Relaxed surfaces of NdAuIn (P-62m)

Miller indices refer to the conventional cell with roughly a = 7.7 Å, c = 4.1 Å. A slab's termination, or an adsorbate's site, needn't be the most stable one. Unless it was free, the lattice is the bulk crystal's, which may come from another functional.

A (11-21) slab (12 Au, 12 In and 12 Nd atoms), relaxed in r2SCAN with the first 18 atoms held:
36
Lattice="8.8381 0 0 -1.4967 8.7105 0 0 0 25.4688" pbc="T T F"
Au 0.062 0.074 6.612
In 5.611 6.658 6.587
In 2.807 0.709 7.013
In 0.223 2.887 7.013
Nd 3.425 4.064 7.153
Nd 6.066 1.059 7.624
Nd 0.017 6.158 7.624
Au 6.477 4.165 7.944
Au 3.008 7.089 7.944
In 0.105 0.125 9.365
Au 1.948 2.312 9.353
Nd 5.307 6.297 9.867
In 4.66 2.884 10.057
In 2.053 5.081 10.057
Nd 7.965 3.258 10.516
Nd 1.862 8.402 10.516
Au 6.367 0.564 10.774
Au -0.523 6.371 10.774
In 2.069 2.455 12.195
Au 3.913 4.643 12.239
Nd 7.285 8.644 12.771
In 6.628 5.235 12.911
In 4.037 7.419 12.911
Nd 5.352 2.024 13.304
Nd 1.088 5.618 13.304
Au 8.334 2.921 13.657
Au 1.468 8.708 13.657
Au 5.916 7.02 15.064
In 4.08 4.841 15.206
Nd 1.931 2.291 15.481
In 7.644 1.011 15.967
In -0.298 7.705 15.967
Nd 7.241 4.365 16.111
Nd 3.076 7.875 16.111
Au 4.983 2.212 16.212
Au 1.336 5.286 16.212

A (11-21) slab (12 Au, 12 In and 12 Nd atoms), relaxed in r2SCAN with the first 18 atoms held:
36
Lattice="8.8381 0 0 -1.4967 8.7105 0 0 0 25.4688" pbc="T T F"
Au 4.943 2.165 6.721
Au 1.297 5.239 6.721
Nd 7.21 4.316 6.875
Nd 3.033 7.837 6.875
In 7.619 0.969 7.03
In -0.336 7.673 7.03
Nd 1.895 2.248 7.479
In 4.053 4.808 7.767
Au 5.887 6.985 7.928
Au 8.316 2.875 9.353
Au 1.426 8.682 9.353
Nd 5.307 2.003 9.61
Nd 1.075 5.57 9.61
In 6.608 5.196 10.069
In 4.002 7.393 10.069
Nd 7.255 8.608 10.259
In 2.053 2.436 10.761
Au 3.896 4.623 10.774
Au 6.331 0.549 12.254
Au -0.531 6.333 12.254
Nd 7.978 3.232 12.486
Nd 1.834 8.41 12.486
In 4.649 2.854 12.933
In 2.026 5.065 12.933
Nd 5.283 6.269 13.013
In 0.094 0.112 13.55
Au 1.92 2.278 13.591
Au 6.465 4.166 15.013
Au 3.011 7.077 15.013
Nd 6.06 1.054 15.367
Nd 0.013 6.151 15.367
Nd 3.412 4.048 15.804
In 2.802 0.704 15.96
In 0.219 2.881 15.96
Au 0.056 0.067 16.313
In 5.602 6.646 16.325

A (11-21) slab with H added as an adsorbate (12 Au, 1 H, 12 In and 12 Nd atoms), relaxed in r2SCAN with the first 18 atoms held:
37
Lattice="8.8381 0 0 -1.4967 8.7105 0 0 0 25.4688" pbc="T T F"
Au 4.943 2.165 6.721
Au 1.297 5.239 6.721
Nd 7.21 4.316 6.875
Nd 3.033 7.837 6.875
In 7.619 0.969 7.03
In -0.336 7.673 7.03
Nd 1.895 2.248 7.479
In 4.053 4.808 7.767
Au 5.887 6.985 7.928
Au 8.316 2.875 9.353
Au 1.426 8.682 9.353
Nd 5.307 2.003 9.61
Nd 1.075 5.57 9.61
In 6.608 5.196 10.069
In 4.002 7.393 10.069
Nd 7.255 8.608 10.259
In 2.053 2.436 10.761
Au 3.896 4.623 10.774
Au 6.328 0.549 12.257
Au -0.538 6.334 12.26
Nd 7.987 3.227 12.476
Nd 1.847 8.397 12.466
In 4.662 2.858 12.913
In 2.015 5.055 12.946
Nd 5.274 6.27 13.015
In 0.068 0.122 13.547
Au 1.965 2.257 13.602
Au 6.463 4.18 14.991
Au 2.991 7.078 15.026
Nd 6.036 1.087 15.38
Nd -0.027 6.124 15.378
In 2.672 0.556 15.831
Nd 3.431 4.045 15.806
In 0.233 2.843 15.936
Au 8.8 0.059 16.328
In 5.56 6.64 16.35
H 4.103 1.878 16.519

A (11-21) slab with H added as an adsorbate (12 Au, 1 H, 12 In and 12 Nd atoms), relaxed in r2SCAN with the first 18 atoms held:
37
Lattice="8.8381 0 0 -1.4967 8.7105 0 0 0 25.4688" pbc="T T F"
Au 0.062 0.074 6.612
In 5.611 6.658 6.587
In 2.807 0.709 7.013
In 0.223 2.887 7.013
Nd 3.425 4.064 7.153
Nd 6.066 1.059 7.624
Nd 0.017 6.158 7.624
Au 6.477 4.165 7.944
Au 3.008 7.089 7.944
In 0.105 0.125 9.365
Au 1.948 2.312 9.353
Nd 5.307 6.297 9.867
In 4.66 2.884 10.057
In 2.053 5.081 10.057
Nd 7.965 3.258 10.516
Nd 1.862 8.402 10.516
Au 6.367 0.564 10.774
Au -0.523 6.371 10.774
In 2.067 2.443 12.219
Au 3.908 4.636 12.247
Nd 7.269 8.634 12.751
In 6.618 5.229 12.906
In 4.013 7.417 12.902
Nd 5.344 2.018 13.312
Nd 1.076 5.577 13.302
Au 8.334 2.896 13.646
Au 1.449 8.689 13.634
Au 5.82 6.978 15.064
In 4.031 4.784 15.247
Nd 1.915 2.185 15.554
In 7.571 0.987 15.911
In -0.384 7.602 15.895
Nd 7.194 4.301 16.093
Nd 2.968 7.883 16.13
Au 1.31 5.233 16.193
Au 4.972 2.224 16.273
H 3.613 1.231 17.056

A (11-21) slab with H added as an adsorbate (12 Au, 1 H, 12 In and 12 Nd atoms), relaxed in r2SCAN with the first 18 atoms held:
37
Lattice="8.8381 0 0 -1.4967 8.7105 0 0 0 25.4688" pbc="T T F"
Au 4.943 2.165 6.721
Au 1.297 5.239 6.721
Nd 7.21 4.316 6.875
Nd 3.033 7.837 6.875
In 7.619 0.969 7.03
In -0.336 7.673 7.03
Nd 1.895 2.248 7.479
In 4.053 4.808 7.767
Au 5.887 6.985 7.928
Au 8.316 2.875 9.353
Au 1.426 8.682 9.353
Nd 5.307 2.003 9.61
Nd 1.075 5.57 9.61
In 6.608 5.196 10.069
In 4.002 7.393 10.069
Nd 7.255 8.608 10.259
In 2.053 2.436 10.761
Au 3.896 4.623 10.774
Au 6.365 0.592 12.177
Au -0.536 6.341 12.265
Nd 7.99 3.254 12.49
Nd 1.859 8.417 12.515
In 4.65 2.874 12.922
In 2.034 5.089 12.939
Nd 5.254 6.297 13.024
In 0.102 0.114 13.551
Au 1.927 2.289 13.588
Au 6.426 4.134 14.989
Au 2.952 7.045 15.16
Nd 6.004 0.974 15.294
Nd -0.033 6.103 15.411
Nd 3.354 3.988 15.836
In 0.137 2.752 15.89
In 2.737 0.671 15.963
In 5.571 6.568 16.335
Au 7.336 8.687 16.313
H 2.046 5.782 16.35

A (11-21) slab with O added as an adsorbate (12 Au, 12 In, 12 Nd and 1 O atoms), relaxed in r2SCAN with the first 18 atoms held:
37
Lattice="8.8381 0 0 -1.4967 8.7105 0 0 0 25.4688" pbc="T T F"
Au 4.943 2.165 6.721
Au 1.297 5.239 6.721
Nd 7.21 4.316 6.875
Nd 3.033 7.837 6.875
In 7.619 0.969 7.03
In -0.336 7.673 7.03
Nd 1.895 2.248 7.479
In 4.053 4.808 7.767
Au 5.887 6.985 7.928
Au 8.316 2.875 9.353
Au 1.426 8.682 9.353
Nd 5.307 2.003 9.61
Nd 1.075 5.57 9.61
In 6.608 5.196 10.069
In 4.002 7.393 10.069
Nd 7.255 8.608 10.259
In 2.053 2.436 10.761
Au 3.896 4.623 10.774
Au 6.335 0.553 12.249
Au -0.525 6.332 12.264
Nd 7.992 3.215 12.462
Nd 1.849 8.407 12.464
In 4.673 2.844 12.928
In 2.048 5.043 12.951
Nd 5.282 6.273 12.996
In 0.049 0.123 13.553
Au 1.972 2.229 13.611
Au 6.513 4.212 14.951
Au 3.051 7.1 14.978
Nd 0.042 6.101 15.333
Nd 6.034 1.124 15.537
In 2.709 0.475 15.905
In 0.234 2.809 15.9
Nd 3.504 3.862 15.906
In 5.586 6.621 16.302
Au -0.001 0.026 16.353
O 4.241 1.917 16.609

A (11-21) slab with O added as an adsorbate (12 Au, 12 In, 12 Nd and 1 O atoms), relaxed in r2SCAN with the first 18 atoms held:
37
Lattice="8.8381 0 0 -1.4967 8.7105 0 0 0 25.4688" pbc="T T F"
Au 0.062 0.074 6.612
In 5.611 6.658 6.587
In 2.807 0.709 7.013
In 0.223 2.887 7.013
Nd 3.425 4.064 7.153
Nd 6.066 1.059 7.624
Nd 0.017 6.158 7.624
Au 6.477 4.165 7.944
Au 3.008 7.089 7.944
In 0.105 0.125 9.365
Au 1.948 2.312 9.353
Nd 5.307 6.297 9.867
In 4.66 2.884 10.057
In 2.053 5.081 10.057
Nd 7.965 3.258 10.516
Nd 1.862 8.402 10.516
Au 6.367 0.564 10.774
Au -0.523 6.371 10.774
In 2.056 2.456 12.248
Au 3.912 4.659 12.252
Nd 7.277 8.655 12.762
In 6.626 5.253 12.931
In 4.017 7.427 12.942
Nd 5.285 2.016 13.269
Nd 1.102 5.586 13.331
Au 8.311 2.9 13.647
Au 1.438 8.675 13.586
Au 5.804 7.008 15.116
In 4.009 4.834 15.252
Nd 1.936 2.057 15.722
In -0.345 7.511 15.777
In 7.521 0.976 15.858
Nd 7.251 4.347 16.094
Au 5.053 2.322 16.179
Au 1.337 5.176 16.21
Nd 2.851 7.978 16.274
O 2.497 0.291 16.93

A (11-21) slab with OH added as an adsorbate (12 Au, 1 H, 12 In, 12 Nd and 1 O atoms), relaxed in r2SCAN with the first 18 atoms held:
38
Lattice="8.8381 0 0 -1.4967 8.7105 0 0 0 25.4688" pbc="T T F"
Au 4.943 2.165 6.721
Au 1.297 5.239 6.721
Nd 7.21 4.316 6.875
Nd 3.033 7.837 6.875
In 7.619 0.969 7.03
In -0.336 7.673 7.03
Nd 1.895 2.248 7.479
In 4.053 4.808 7.767
Au 5.887 6.985 7.928
Au 8.316 2.875 9.353
Au 1.426 8.682 9.353
Nd 5.307 2.003 9.61
Nd 1.075 5.57 9.61
In 6.608 5.196 10.069
In 4.002 7.393 10.069
Nd 7.255 8.608 10.259
In 2.053 2.436 10.761
Au 3.896 4.623 10.774
Au 6.323 0.535 12.258
Au -0.529 6.329 12.256
Nd 7.969 3.241 12.464
Nd 1.812 8.433 12.465
In 4.646 2.844 12.94
In 2.02 5.086 12.911
Nd 5.298 6.253 12.999
In 0.099 0.081 13.544
Au 1.899 2.328 13.633
Au 3.044 7.082 14.933
Au 6.478 4.142 15.007
Nd 5.993 0.994 15.367
Nd 0.072 6.128 15.447
In 0.023 2.603 15.765
Nd 3.357 4.082 15.829
In 2.74 0.689 15.964
In 5.597 6.557 16.34
Au -1.444 8.605 16.339
O 1.281 4.624 16.877
H 1.091 4.552 17.817

A (11-21) slab with OH added as an adsorbate (12 Au, 1 H, 12 In, 12 Nd and 1 O atoms), relaxed in r2SCAN with the first 18 atoms held:
38
Lattice="8.8381 0 0 -1.4967 8.7105 0 0 0 25.4688" pbc="T T F"
Au 0.062 0.074 6.612
In 5.611 6.658 6.587
In 2.807 0.709 7.013
In 0.223 2.887 7.013
Nd 3.425 4.064 7.153
Nd 6.066 1.059 7.624
Nd 0.017 6.158 7.624
Au 6.477 4.165 7.944
Au 3.008 7.089 7.944
In 0.105 0.125 9.365
Au 1.948 2.312 9.353
Nd 5.307 6.297 9.867
In 4.66 2.884 10.057
In 2.053 5.081 10.057
Nd 7.965 3.258 10.516
Nd 1.862 8.402 10.516
Au 6.367 0.564 10.774
Au -0.523 6.371 10.774
In 2.054 2.448 12.246
Au 3.905 4.661 12.258
Nd 7.303 8.615 12.735
In 6.635 5.174 12.895
In 4.044 7.438 12.93
Nd 5.291 2.036 13.295
Nd 1.079 5.577 13.298
Au 8.33 2.887 13.66
Au 1.438 8.701 13.665
Au 5.91 6.816 15.069
In 4.047 4.751 15.29
In 7.408 0.81 15.654
Nd 1.763 2.275 15.695
In -0.352 7.655 15.931
Nd 3.025 7.862 16.095
Au 4.892 2.171 16.194
Nd 7.32 4.183 16.189
Au 1.383 5.415 16.208
O 0.184 2.962 17.336
H 0.033 2.442 18.131

A (11-21) slab (12 Au, 12 In and 12 Nd atoms), relaxed in r2SCAN with the first 18 atoms held:
36
Lattice="8.8381 0 0 -1.4967 8.7105 0 0 0 25.4688" pbc="T T F"
Au 4.943 2.165 6.721
Au 1.297 5.239 6.721
Nd 7.21 4.316 6.875
Nd 3.033 7.837 6.875
In 7.619 0.969 7.03
In -0.336 7.673 7.03
Nd 1.895 2.248 7.479
In 4.053 4.808 7.767
Au 5.887 6.985 7.928
Au 8.316 2.875 9.353
Au 1.426 8.682 9.353
Nd 5.307 2.003 9.61
Nd 1.075 5.57 9.61
In 6.608 5.196 10.069
In 4.002 7.393 10.069
Nd 7.255 8.608 10.259
In 2.053 2.436 10.761
Au 3.896 4.623 10.774
Au 6.326 0.538 12.259
Au -0.539 6.323 12.259
Nd 7.974 3.224 12.483
Nd 1.83 8.405 12.485
In 4.643 2.845 12.928
In 2.021 5.055 12.93
Nd 5.276 6.258 13.016
In 0.086 0.103 13.548
Au 1.916 2.266 13.592
Au 6.453 4.145 15.016
Au 2.996 7.058 15.015
Nd 6.039 1.035 15.366
Nd -0.001 6.131 15.363
Nd 3.404 4.029 15.803
In 2.781 0.683 15.961
In 0.204 2.86 15.959
Au 0.039 0.045 16.31
In 5.585 6.626 16.329

A (11-21) slab with Cl added as an adsorbate (12 Au, 1 Cl, 12 In and 12 Nd atoms), relaxed in r2SCAN with the first 18 atoms held:
37
Lattice="8.8381 0 0 -1.4967 8.7105 0 0 0 25.4688" pbc="T T F"
Au 4.943 2.165 6.721
Au 1.297 5.239 6.721
Nd 7.21 4.316 6.875
Nd 3.033 7.837 6.875
In 7.619 0.969 7.03
In -0.336 7.673 7.03
Nd 1.895 2.248 7.479
In 4.053 4.808 7.767
Au 5.887 6.985 7.928
Au 8.316 2.875 9.353
Au 1.426 8.682 9.353
Nd 5.307 2.003 9.61
Nd 1.075 5.57 9.61
In 6.608 5.196 10.069
In 4.002 7.393 10.069
Nd 7.255 8.608 10.259
In 2.053 2.436 10.761
Au 3.896 4.623 10.774
Au 6.32 0.549 12.268
Au -0.545 6.325 12.253
Nd 8.005 3.216 12.466
Nd 1.843 8.413 12.465
In 4.674 2.858 12.924
In 2.013 5.076 12.935
Nd 5.271 6.282 12.999
In 0.07 0.12 13.54
Au 1.978 2.294 13.637
Au 6.443 4.187 14.931
Au 2.985 7.087 15.001
Nd -0.053 6.079 15.373
Nd 6.056 1.085 15.46
In 2.564 0.47 15.754
Nd 3.415 4.076 15.84
In 0.208 2.812 15.947
Au 8.753 0.018 16.327
In 5.525 6.629 16.33
Cl 4.491 2.142 17.534

A (11-21) slab with Cl added as an adsorbate (12 Au, 1 Cl, 12 In and 12 Nd atoms), relaxed in r2SCAN with the first 18 atoms held:
37
Lattice="8.8381 0 0 -1.4967 8.7105 0 0 0 25.4688" pbc="T T F"
Au 0.062 0.074 6.612
In 5.611 6.658 6.587
In 2.807 0.709 7.013
In 0.223 2.887 7.013
Nd 3.425 4.064 7.153
Nd 6.066 1.059 7.624
Nd 0.017 6.158 7.624
Au 6.477 4.165 7.944
Au 3.008 7.089 7.944
In 0.105 0.125 9.365
Au 1.948 2.312 9.353
Nd 5.307 6.297 9.867
In 4.66 2.884 10.057
In 2.053 5.081 10.057
Nd 7.965 3.258 10.516
Nd 1.862 8.402 10.516
Au 6.367 0.564 10.774
Au -0.523 6.371 10.774
In 2.07 2.437 12.248
Au 3.931 4.643 12.25
Nd 7.264 8.653 12.729
In 6.645 5.238 12.919
In 3.982 7.421 12.901
Nd 5.322 2.015 13.292
Nd 1.107 5.567 13.283
Au 2.953 0.004 13.706
Au 8.339 2.899 13.667
Au 5.749 6.963 15.058
In 3.998 4.784 15.266
Nd 1.904 2.175 15.668
In -0.433 7.474 15.696
In 7.585 0.949 15.884
Nd 7.21 4.315 16.098
Au 5.066 2.255 16.185
Au 1.298 5.207 16.164
Nd 2.964 7.866 16.199
Cl 2.976 0.835 17.925

A (11-21) slab with Cl added as an adsorbate (12 Au, 1 Cl, 12 In and 12 Nd atoms), relaxed in r2SCAN with the first 18 atoms held:
37
Lattice="8.8381 0 0 -1.4967 8.7105 0 0 0 25.4688" pbc="T T F"
Au 4.943 2.165 6.721
Au 1.297 5.239 6.721
Nd 7.21 4.316 6.875
Nd 3.033 7.837 6.875
In 7.619 0.969 7.03
In -0.336 7.673 7.03
Nd 1.895 2.248 7.479
In 4.053 4.808 7.767
Au 5.887 6.985 7.928
Au 8.316 2.875 9.353
Au 1.426 8.682 9.353
Nd 5.307 2.003 9.61
Nd 1.075 5.57 9.61
In 6.608 5.196 10.069
In 4.002 7.393 10.069
Nd 7.255 8.608 10.259
In 2.053 2.436 10.761
Au 3.896 4.623 10.774
Au 6.31 0.501 12.271
Au -0.574 6.303 12.271
Nd 7.962 3.197 12.457
Nd 1.802 8.389 12.457
In 4.627 2.826 12.937
In 2.002 5.038 12.937
Nd 5.252 6.232 13.054
In 0.085 0.101 13.548
Au 1.9 2.254 13.576
Au 6.407 4.103 14.964
Au 2.959 7.009 14.964
Nd 5.986 1.002 15.35
Nd -0.026 6.069 15.35
In 2.703 0.601 15.905
In 0.135 2.766 15.905
Nd 3.351 3.976 15.945
In 5.521 6.551 16.342
Au 7.315 8.679 16.338
Cl 4.276 5.073 18.249

A (11-21) slab with CO added as an adsorbate (12 Au, 1 C, 12 In, 12 Nd and 1 O atoms), relaxed in r2SCAN with the first 18 atoms held:
38
Lattice="8.8381 0 0 -1.4967 8.7105 0 0 0 25.4688" pbc="T T F"
Au 4.943 2.165 6.721
Au 1.297 5.239 6.721
Nd 7.21 4.316 6.875
Nd 3.033 7.837 6.875
In 7.619 0.969 7.03
In -0.336 7.673 7.03
Nd 1.895 2.248 7.479
In 4.053 4.808 7.767
Au 5.887 6.985 7.928
Au 8.316 2.875 9.353
Au 1.426 8.682 9.353
Nd 5.307 2.003 9.61
Nd 1.075 5.57 9.61
In 6.608 5.196 10.069
In 4.002 7.393 10.069
Nd 7.255 8.608 10.259
In 2.053 2.436 10.761
Au 3.896 4.623 10.774
Au 6.346 0.566 12.245
Au -0.51 6.356 12.234
Nd 7.982 3.263 12.471
Nd 1.838 8.428 12.468
In 4.647 2.885 12.943
In 2.025 5.102 12.966
Nd 5.281 6.275 13.017
In 0.122 0.103 13.55
Au 1.928 2.316 13.59
Au 6.45 4.181 15.01
Au 3.031 7.09 14.993
Nd 6.031 1.05 15.331
Nd 0.074 6.095 15.578
In 0.144 2.825 15.838
In 2.754 0.684 15.907
Nd 3.351 4.049 15.94
Au 0.028 0.056 16.312
In 5.618 6.647 16.318
C 1.52 5.257 17.359
O 2.395 4.871 18.082

A (11-21) slab with CO added as an adsorbate (12 Au, 1 C, 12 In, 12 Nd and 1 O atoms), relaxed in r2SCAN with the first 18 atoms held:
38
Lattice="8.8381 0 0 -1.4967 8.7105 0 0 0 25.4688" pbc="T T F"
Au 0.062 0.074 6.612
In 5.611 6.658 6.587
In 2.807 0.709 7.013
In 0.223 2.887 7.013
Nd 3.425 4.064 7.153
Nd 6.066 1.059 7.624
Nd 0.017 6.158 7.624
Au 6.477 4.165 7.944
Au 3.008 7.089 7.944
In 0.105 0.125 9.365
Au 1.948 2.312 9.353
Nd 5.307 6.297 9.867
In 4.66 2.884 10.057
In 2.053 5.081 10.057
Nd 7.965 3.258 10.516
Nd 1.862 8.402 10.516
Au 6.367 0.564 10.774
Au -0.523 6.371 10.774
In 2.064 2.438 12.232
Au 3.911 4.641 12.233
Nd 7.277 8.624 12.741
In 6.628 5.21 12.936
In 4.031 7.41 12.907
Nd 5.304 2.009 13.31
Nd 1.076 5.584 13.296
Au 8.3 2.897 13.607
Au 1.448 8.678 13.636
Au 5.88 6.955 15.068
In 4.034 4.783 15.206
Nd 1.83 2.273 15.606
In 7.579 0.973 15.829
In -0.311 7.617 15.876
Nd 3.049 7.834 16.099
Au 4.941 2.177 16.191
Au 1.335 5.264 16.166
Nd 7.172 4.343 16.281
C 0.487 3.256 17.424
O -0.293 3.69 18.242

A (11-21) slab with CO added as an adsorbate (12 Au, 1 C, 12 In, 12 Nd and 1 O atoms), relaxed in r2SCAN with the first 18 atoms held:
38
Lattice="8.8381 0 0 -1.4967 8.7105 0 0 0 25.4688" pbc="T T F"
Au 0.062 0.074 6.612
In 5.611 6.658 6.587
In 2.807 0.709 7.013
In 0.223 2.887 7.013
Nd 3.425 4.064 7.153
Nd 6.066 1.059 7.624
Nd 0.017 6.158 7.624
Au 6.477 4.165 7.944
Au 3.008 7.089 7.944
In 0.105 0.125 9.365
Au 1.948 2.312 9.353
Nd 5.307 6.297 9.867
In 4.66 2.884 10.057
In 2.053 5.081 10.057
Nd 7.965 3.258 10.516
Nd 1.862 8.402 10.516
Au 6.367 0.564 10.774
Au -0.523 6.371 10.774
In 2.059 2.443 12.206
Au 3.901 4.628 12.244
Nd 7.285 8.644 12.761
In 6.618 5.226 12.908
In 4.03 7.408 12.908
Nd 5.335 2.013 13.312
Nd 1.08 5.598 13.312
Au 8.319 2.906 13.639
Au 1.455 8.691 13.639
Au 5.902 7.002 15.058
In 4.062 4.82 15.212
Nd 1.892 2.245 15.578
In 7.609 0.986 15.939
In -0.317 7.666 15.939
Nd 7.233 4.319 16.12
Nd 3.032 7.86 16.12
Au 4.959 2.195 16.218
Au 1.323 5.259 16.218
C 1.622 1.924 18.104
O 1.521 1.805 19.237
